Relaxed structures from a DFT study of the aqueous equilibrium [Co(H2O)6]³⁺ + Cl⁻ ⇌ [CoCl(H2O)5]²⁺ + H2O

They can include metastable forms and fragments. Learned potentials proposed many of the starting structures.

A dissolved species (1 Co, 12 H and 6 O atoms, charge +3, singlet), relaxed in B3LYP-D4 in a continuum of water:
19
pbc="F F F"
Co 0.073 0.049 -0.046
O 0.009 -1.67 0.784
O 1.813 -0.403 -0.696
O -0.663 -0.615 -1.68
O 0.261 1.754 -0.894
O 0.813 0.825 1.534
O -1.668 0.498 0.598
H -0.261 -1.646 1.722
H -0.585 -2.307 0.342
H 2.396 0.373 -0.806
H 2.289 -1.032 -0.121
H -1.523 -1.066 -1.58
H -0.07 -1.24 -2.138
H -0.367 1.884 -1.631
H 0.137 2.508 -0.285
H 0.167 0.89 2.264
H 1.588 0.351 1.892
H -2.256 -0.272 0.723
H -2.152 1.12 0.02

A dissolved species (1 Co, 12 H and 6 O atoms, charge +3, singlet), relaxed in B3LYP-D4 in a continuum of water:
19
pbc="F F F"
Co -0.003 0.003 0
O -0.939 -1.612 0.415
O 0.322 0.419 1.837
O -1.651 0.966 0.118
O 0.866 1.636 -0.48
O 1.624 -1.002 -0.031
O -0.236 -0.392 -1.858
H -0.499 0.378 -2.399
H -1.554 -1.532 1.17
H 1.527 1.538 -1.192
H -0.482 0.739 2.29
H -1.601 1.834 -0.328
H 1.913 -1.206 -0.942
H 2.377 -0.555 0.4
H -2.412 0.5 -0.28
H -0.919 -1.074 -2.006
H 0.652 -0.334 2.366
H 1.338 2.032 0.278
H -0.325 -2.337 0.641

A dissolved species (1 Co, 12 H and 6 O atoms, charge +3, quintet), relaxed in B3LYP-D4 in a continuum of water:
19
pbc="F F F"
Co -0.077 0.062 -0.042
O 0.356 1.632 -1.235
O -1.778 -0.153 -1.057
O -0.443 -1.509 1.168
O 0.821 -1.235 -1.284
O -1.041 1.202 1.286
O 1.686 0.461 0.846
H 1.687 0.851 1.738
H 0.368 -2.07 -1.5
H 0.177 -2.26 1.106
H 0.037 1.584 -2.155
H -2.418 0.582 -1.076
H -0.576 1.556 2.065
H -1.934 0.938 1.574
H -1.757 -0.546 -1.949
H 2.377 -0.226 0.831
H 1.3 1.877 -1.271
H 1.766 -1.44 -1.163
H -0.552 -1.307 2.117

A dissolved species (1 Co, 14 H and 7 O atoms, charge +3, quintet), relaxed in B3LYP-D4 in a continuum of water:
22
pbc="F F F"
Co -0.016 -0.004 0.025
O 1.074 -1.883 -0.164
O 2.042 0.407 -0.27
O 0.189 2.154 0.125
O -1.983 0.889 0.191
O 0.304 0.059 2.002
O -0.288 -0.029 -1.95
O -1.448 -1.525 0.327
H 0.677 -2.52 -0.784
H 1.205 -2.363 0.673
H 2.242 1.071 -0.954
H 2.443 -0.431 -0.569
H 0.925 2.436 0.699
H 0.36 2.56 -0.744
H -2.526 0.751 -0.607
H -1.846 1.851 0.259
H -0.355 0.52 2.55
H 0.521 -0.775 2.456
H -0.57 0.787 -2.4
H 0.381 -0.459 -2.513
H -1.129 -2.309 0.808
H -2.204 -1.186 0.841

A dissolved species (1 Co, 12 H and 6 O atoms, charge +3, quintet), relaxed in B3LYP-D4 in a continuum of water:
19
pbc="F F F"
Co -0.001 0 -0.002
O 1.153 -1.485 0.741
O 1.124 1.337 1.013
O 1.211 0.114 -1.56
O -1.148 1.486 -0.753
O -1.214 -0.112 1.558
O -1.131 -1.34 -1.003
H 0.751 -2.048 1.428
H -1.652 -1.962 -0.463
H -2.161 -0.32 1.463
H -1.599 2.061 -0.108
H 1.682 1.935 0.482
H 0.913 0.451 -2.425
H 1.565 -2.084 0.092
H 0.658 1.892 1.666
H -0.725 2.073 -1.406
H -0.908 -0.434 2.425
H -0.68 -1.87 -1.686
H 2.161 0.305 -1.462

A dissolved species (1 Co, 12 H and 6 O atoms, charge +3, quintet), relaxed in B3LYP-D4 in a continuum of water:
19
pbc="F F F"
Co -0.057 0.06 -0.134
O -1.785 -0.602 0.659
O 0.566 -1.831 -0.321
O 0.682 0.187 1.769
O -0.781 -0.041 -1.995
O -0.742 1.923 -0.026
O 1.735 0.716 -0.733
H 2.482 0.088 -0.715
H -0.341 2.629 -0.564
H -2.167 -0.106 1.406
H 1.295 -2.041 -0.932
H -0.807 -0.916 -2.426
H 0.099 -0.169 2.464
H 0.679 -2.379 0.477
H 1.554 -0.228 1.901
H 2.058 1.558 -0.362
H -1.865 -1.55 0.869
H -1.632 0.399 -2.179
H -0.975 2.302 0.841

A dissolved species (1 Co, 12 H and 6 O atoms, charge +3, quintet), relaxed in B3LYP-D4 in a continuum of water:
19
pbc="F F F"
Co -0.09 -0.011 0.045
O 0.27 -0.181 -1.931
O -0.405 0.127 2.033
O 0.591 1.872 -0.088
O 1.759 -0.633 0.542
O -1.954 0.649 -0.22
O -0.765 -1.893 -0.021
H -2.696 0.146 0.162
H 0.942 0.419 -2.306
H -0.139 -2.636 0.048
H 0.39 0.216 2.59
H 0.225 2.457 -0.776
H 2.52 -0.174 0.144
H 1.548 2.045 -0.034
H 0.473 -1.077 -2.257
H -1.045 0.799 2.334
H -1.429 -2.135 -0.692
H -2.149 1.597 -0.103
H 1.956 -1.587 0.53

A dissolved species (1 Co, 14 H and 7 O atoms, charge +3, quintet), relaxed in B3LYP-D4 in a continuum of water:
22
pbc="F F F"
Co -0.053 -0.008 0.034
O 0.314 -1.451 -1.354
O -1.785 -1.092 0.476
O 2.086 -0.032 0.319
O 0.401 -1.362 1.655
O -1.697 1.189 -0.727
O -0.088 1.438 1.393
O 0.629 1.187 -1.589
H 0.201 -2.369 -1.049
H -0.182 -1.371 -2.188
H -1.582 -2.007 0.748
H -2.411 -1.168 -0.268
H 2.556 -0.505 -0.393
H 2.475 0.86 0.35
H 1.336 -1.21 1.881
H -0.102 -1.18 2.469
H -2.487 1.209 -0.159
H -2.007 0.904 -1.604
H 0.542 1.437 2.135
H -0.262 2.362 1.14
H 0.573 2.138 -1.386
H 1.544 1.029 -1.881

A dissolved species (1 Co, 12 H and 6 O atoms, charge +3, quintet), relaxed in B3LYP-D4 in a continuum of water:
19
pbc="F F F"
Co 0 0 0
O -1.994 0.317 0.023
O 0.257 1.634 1.095
O 1.994 -0.318 -0.025
O -0.258 -1.633 -1.095
O -0.186 -1.117 1.671
O 0.188 1.119 -1.67
H -0.08 2.054 -1.605
H 2.281 -1.246 -0.119
H -0.041 1.672 2.022
H -2.284 1.241 0.131
H 0.043 -1.674 -2.02
H 0.229 -0.77 2.482
H 1.062 2.176 1.008
H -0.216 0.766 -2.484
H -2.496 -0.05 -0.728
H 0.069 -2.056 1.603
H -1.066 -2.172 -1.01
H 2.498 0.058 0.72

A dissolved species (1 Co, 12 H and 6 O atoms, charge +3, quintet), relaxed in B3LYP-D4 in a continuum of water:
19
pbc="F F F"
Co -0.033 -0.064 0.141
O 0.242 -0.289 -1.864
O -0.29 0.146 2.115
O 0.717 1.799 0.096
O 1.8 -0.835 0.35
O -1.85 0.688 -0.267
O -0.841 -1.878 0.307
H -1.946 1.651 -0.38
H -0.378 0.202 -2.434
H -0.316 -2.613 0.671
H -0.088 1.018 2.503
H 0.56 2.351 -0.691
H 2.572 -0.251 0.233
H 1.634 1.956 0.386
H 1.14 -0.085 -2.186
H -1.138 -0.15 2.494
H -1.39 -2.229 -0.417
H -2.394 0.258 -0.951
H 1.999 -1.673 -0.107

A dissolved species with 12 outer waters (1 Co, 36 H and 18 O atoms, charge +3, singlet), relaxed in B3LYP-D4 in a continuum of water:
55
pbc="F F F"
Co 0.027 0.049 -0.464
O 1.146 1.504 -1.005
O -1.528 1.171 -0.613
O 0.131 0.569 1.391
O -0.083 -0.468 -2.305
O -1.072 -1.449 0.022
O 1.59 -1.056 -0.298
H 1.731 1.884 -0.29
H -2.055 0.956 -1.429
H 1.384 -2.022 -0.165
H -1.424 -1.351 0.948
H -0.975 -0.262 -2.686
H 0.042 1.561 1.533
H 2.145 -0.766 0.478
H -1.884 -1.587 -0.543
H -1.31 2.142 -0.671
H 1.03 0.335 1.759
H 1.76 1.225 -1.747
H 0.063 -1.46 -2.447
O -2.066 -0.904 2.452
H -1.384 -0.212 2.545
H -1.96 -1.492 3.216
O 0.332 -3.016 -2.71
H 0.56 -3.399 -1.832
H -0.474 -3.476 -2.99
O -2.628 0.176 -2.817
H -3.163 0.556 -3.529
H -3.133 -0.57 -2.407
O -1.058 3.813 -0.641
H -0.426 4.133 -1.306
H -1.844 4.375 -0.735
O 4.016 -0.92 4.014
H 3.437 -1.121 4.767
H 4.492 -1.748 3.845
O 2.633 2.619 0.938
H 1.861 3.034 1.385
H 3.226 3.342 0.683
O 2.775 0.837 -2.987
H 3.647 1.257 -2.91
H 2.959 -0.116 -2.972
O -3.434 -1.772 -1.187
H -3.76 -2.668 -1.362
H -3.942 -1.43 -0.402
O -4.507 -0.753 1.068
H -4.817 0.161 0.978
H -3.699 -0.699 1.624
O 0.084 3.183 1.764
H -0.377 3.569 0.981
H -0.339 3.558 2.551
O 1.12 -3.691 -0.14
H 0.451 -3.988 0.498
H 1.885 -4.275 -0.009
O 2.675 0.031 1.851
H 3.166 -0.316 2.638
H 2.975 0.947 1.669

A dissolved species with 12 outer waters (1 Cl, 24 H and 12 O atoms, charge -1, singlet), relaxed in B3LYP-D4 in a continuum of water:
37
pbc="F F F"
Cl -2.238 0.445 0.258
O 1.957 1.512 2.573
H 1.664 0.658 2.969
H 1.132 1.936 2.233
O 1.285 2.967 -0.98
H 1.974 2.332 -0.684
H 0.664 2.429 -1.529
O -0.215 2.742 1.352
H -0.863 2.054 1.094
H 0.291 2.912 0.519
O -0.024 -1.684 1.193
H -0.694 -1.005 0.96
H 0.711 -1.548 0.533
O 1.948 -1.358 -0.622
H 2.365 -0.488 -0.424
H 1.451 -1.242 -1.464
O -1.249 -3.889 0.093
H -0.761 -3.167 0.562
H -0.56 -4.496 -0.218
O -0.601 1.471 -2.325
H -0.225 0.613 -2.625
H -1.163 1.218 -1.562
O 3.03 1.078 0.137
H 2.723 1.209 1.077
H 3.993 1.185 0.152
O 0.298 -1.115 -2.849
H -0.553 -1.538 -2.553
H 0.491 -1.48 -3.726
O -2.04 -2.044 -1.833
H -2.22 -1.286 -1.24
H -1.803 -2.776 -1.215
O -5.109 1.853 0.091
H -4.936 2.766 -0.185
H -4.22 1.441 0.135
O 1.059 -0.916 3.58
H 0.661 -1.256 2.738
H 1.779 -1.532 3.784

A dissolved species (1 Cl, 1 Co, 10 H and 5 O atoms, charge +2, singlet), relaxed in B3LYP-D4 in a continuum of water:
17
pbc="F F F"
Co -0.19 0.104 0.09
Cl -2.096 1.217 0.286
O -0.256 0.233 -1.825
O 1.463 -0.926 -0.118
O -1.134 -1.567 0.116
O 0.044 -0.072 1.992
O 0.81 1.741 0.183
H 0.134 0.775 2.467
H 2.046 -0.611 -0.833
H -1.99 -1.554 -0.35
H 0.26 2.535 0.042
H -1.023 0.745 -2.144
H -0.31 -0.635 -2.268
H -0.612 -2.287 -0.286
H 2.002 -0.92 0.695
H -0.672 -0.563 2.435
H 1.523 1.785 -0.482

A dissolved species (1 Cl, 1 Co, 10 H and 5 O atoms, charge +2, singlet), relaxed in B3LYP-D4 in a continuum of water:
17
pbc="F F F"
Co 0.009 -0.047 0.232
Cl 0.924 -0.154 2.246
O 1.664 -0.508 -0.631
O -0.476 -1.903 0.329
O -0.807 -0.004 -1.551
O -1.734 0.38 0.923
O 0.366 1.838 0.15
H -1.558 0.615 -1.609
H -1.751 1.138 1.536
H 2.276 -1.005 -0.057
H -0.43 -2.348 -0.539
H 1.17 2.111 0.628
H 0.074 -2.428 0.939
H -2.156 -0.364 1.391
H 2.168 0.264 -0.952
H -0.198 0.236 -2.273
H 0.46 2.178 -0.76

A dissolved species (1 Cl, 1 Co, 10 H and 5 O atoms, charge +2, singlet), relaxed in B3LYP-D4 in a continuum of water:
17
pbc="F F F"
Co 0.181 0.142 0.172
Cl 1.051 1.547 1.65
O 0.708 1.304 -1.264
O -0.614 -1.033 -1.184
O -1.551 0.96 0.35
O -0.259 -1.123 1.546
O 1.875 -0.76 -0.008
H -0.177 -1.901 -1.262
H -1.652 1.463 1.18
H 0.091 1.281 -2.02
H -1.209 -1.343 1.579
H 2.291 -0.604 -0.876
H 1.811 -1.727 0.098
H -1.762 1.588 -0.367
H -1.557 -1.223 -1.028
H -0.023 -0.81 2.44
H 0.797 2.24 -1.005

A dissolved species (1 Cl, 1 Co, 10 H and 5 O atoms, charge +2, singlet), relaxed in B3LYP-D4 in a continuum of water:
17
pbc="F F F"
Co -0.214 0.148 0.162
Cl -1.418 1.016 1.811
O -1.307 1.033 -1.154
O 0.844 -0.692 -1.258
O 0.936 1.686 0.135
O -1.405 -1.356 0.052
O 0.944 -0.723 1.424
H -1.743 0.41 -1.766
H -0.803 1.658 -1.707
H 1.779 -0.832 -1.018
H 0.854 -0.19 -2.094
H 1.883 1.453 0.144
H 0.796 2.282 0.895
H -1.808 -1.614 0.902
H -0.968 -2.154 -0.301
H 0.846 -1.694 1.431
H 0.784 -0.432 2.341

A dissolved species (1 Cl, 1 Co, 10 H and 5 O atoms, charge +2, singlet), relaxed in B3LYP-D4 in a continuum of water:
17
pbc="F F F"
Co 0.101 0.349 -0.075
Cl 0.957 2.326 -0.61
O 0.464 0.709 1.783
O 1.83 -0.464 -0.259
O -0.695 -1.369 0.449
O -0.286 0.006 -1.931
O -1.648 1.122 0.1
H -1.237 0.094 -2.127
H -0.904 -1.971 -0.288
H 2.391 -0.022 -0.923
H -2.208 0.637 0.735
H -0.119 0.225 2.397
H -0.024 -0.882 -2.236
H 1.79 -1.404 -0.518
H -1.639 2.052 0.394
H 1.376 0.477 2.039
H -0.147 -1.884 1.07

A dissolved species (1 Cl, 1 Co, 10 H and 5 O atoms, charge +2, singlet), relaxed in B3LYP-D4 in a continuum of water:
17
pbc="F F F"
Co -0.178 0.186 0.264
Cl -1.208 1.549 1.68
O 0.695 -1.07 -0.968
O -1.886 -0.346 -0.455
O -0.084 1.589 -1.042
O 1.525 0.7 0.999
O -0.253 -1.24 1.548
H 1.665 -0.992 -1.017
H 0.373 -1.009 -1.886
H -1.9 -1.26 -0.798
H -2.166 0.222 -1.197
H 0.702 1.535 -1.618
H -0.077 2.481 -0.648
H 2.184 0.963 0.33
H 1.932 -0.017 1.52
H -1.01 -1.17 2.158
H -0.316 -2.12 1.13

A dissolved species (1 Cl, 1 Co, 10 H and 5 O atoms, charge +2, quintet), relaxed in B3LYP-D4 in a continuum of water:
17
pbc="F F F"
Co 0.355 -0.388 -0.333
Cl 1.736 -1.711 -1.368
O -1.033 0.907 0.61
O -0.206 0.632 -2.051
O 1.7 1.095 0.094
O 0.661 -1.233 1.527
O -1.29 -1.597 -0.563
H -1.8 0.461 1.01
H -0.657 1.47 1.309
H -0.998 1.182 -1.915
H 0.469 1.228 -2.421
H 1.487 1.974 -0.267
H 1.912 1.228 1.035
H 1.451 -0.924 2.004
H -0.083 -1.133 2.147
H -1.673 -1.968 0.251
H -2.031 -1.222 -1.071

A dissolved species (1 Cl, 1 Co, 10 H and 5 O atoms, charge +2, quintet), relaxed in B3LYP-D4 in a continuum of water:
17
pbc="F F F"
Co 0.364 -0.5 -0.032
Cl 1.554 -2.317 0.041
O 0.442 -0.069 1.968
O -0.749 1.295 -0.149
O 0.052 -0.541 -2.062
O -1.445 -1.468 0.235
O 1.994 0.744 -0.365
H -1.387 1.338 -0.883
H -1.652 -1.729 1.15
H -0.863 -0.698 -2.356
H 0.848 0.785 2.202
H 2.612 0.834 0.382
H -1.247 1.525 0.654
H 0.369 0.236 -2.554
H 1.73 1.652 -0.597
H -0.403 -0.112 2.451
H -2.221 -0.976 -0.084

A dissolved species (1 Cl, 1 Co, 10 H and 5 O atoms, charge +2, quintet), relaxed in B3LYP-D4 in a continuum of water:
17
pbc="F F F"
Co -0.134 0.328 -0.513
Cl -0.767 1.526 -2.214
O -0.407 1.836 0.87
O 0.522 -0.868 1.11
O 1.853 0.836 -0.628
O -1.976 -0.449 -0.06
O 0.284 -1.354 -1.651
H 0.174 1.781 1.649
H -1.312 1.933 1.216
H 1.307 -0.526 1.573
H -0.148 -1.022 1.799
H 2.219 1.333 0.125
H 2.472 0.105 -0.802
H -2.056 -1.418 -0.119
H -2.359 -0.193 0.797
H -0.496 -1.837 -1.975
H 0.824 -2.011 -1.178

A dissolved species (1 Cl, 1 Co, 10 H and 5 O atoms, charge +2, quintet), relaxed in B3LYP-D4 in a continuum of water:
17
pbc="F F F"
Co -0.085 0.341 -0.51
Cl -0.564 1.552 -2.25
O -0.423 1.837 0.871
O 0.429 -0.901 1.123
O 1.916 0.8 -0.486
O -1.97 -0.4 -0.196
O 0.377 -1.349 -1.633
H 0.066 1.74 1.707
H -1.354 1.976 1.119
H 1.217 -0.626 1.624
H -0.277 -1.029 1.78
H 2.244 1.317 0.27
H 2.524 0.047 -0.591
H -2.41 -0.131 0.63
H -2.053 -1.368 -0.25
H -0.367 -1.738 -2.126
H 0.731 -2.068 -1.081

A dissolved species with 12 outer waters (1 Cl, 1 Co, 34 H and 17 O atoms, charge +2, singlet), relaxed in B3LYP-D4 in a continuum of water:
53
pbc="F F F"
Co -0.238 0.74 0.488
Cl -0.221 2.973 0.723
O 1.63 0.795 0.033
O 0.139 0.431 2.345
O -0.716 0.908 -1.374
O -2.123 0.622 0.848
O -0.208 -1.221 0.321
H 1.055 0.081 2.532
H -0.864 -1.605 0.953
H 0.066 1.152 -1.956
H -2.622 1.458 1.052
H 2.171 1.362 0.659
H -1.448 1.58 -1.525
H -2.326 -0.073 1.517
H -0.461 -1.531 -0.6
H 0.007 1.221 2.946
H 2.039 -0.121 0.1
O 3.168 2.014 1.82
H 4.079 2.15 1.516
H 3.193 1.194 2.361
O -2.168 -1.748 2.154
H -1.898 -1.88 3.077
H -2.891 -2.377 2.002
O -0.176 2.53 3.94
H -0.375 3.219 3.282
H -0.964 2.487 4.505
O 3.696 -2.354 -2.016
H 2.967 -2.068 -2.621
H 3.797 -3.305 -2.169
O 2.617 -0.489 2.832
H 2.805 -1.061 2.054
H 2.793 -1.023 3.621
O 1.618 -1.371 -3.512
H 1.568 -1.604 -4.452
H 0.745 -1.628 -3.122
O -2.697 2.631 -1.722
H -3.414 2.254 -2.254
H -3.085 2.775 -0.831
O -0.751 -1.768 -2.203
H -1.1 -0.859 -2.274
H -1.477 -2.38 -2.485
O -3.545 2.866 0.968
H -4.48 2.822 1.224
H -3.178 3.63 1.441
O -2.68 -3.518 -3.007
H -2.918 -4.151 -2.311
H -3.518 -3.087 -3.24
O 2.594 -1.655 0.342
H 1.691 -2.02 0.325
H 3.041 -1.978 -0.486
O 1.496 1.305 -2.774
H 1.603 0.39 -3.128
H 1.965 1.282 -1.919
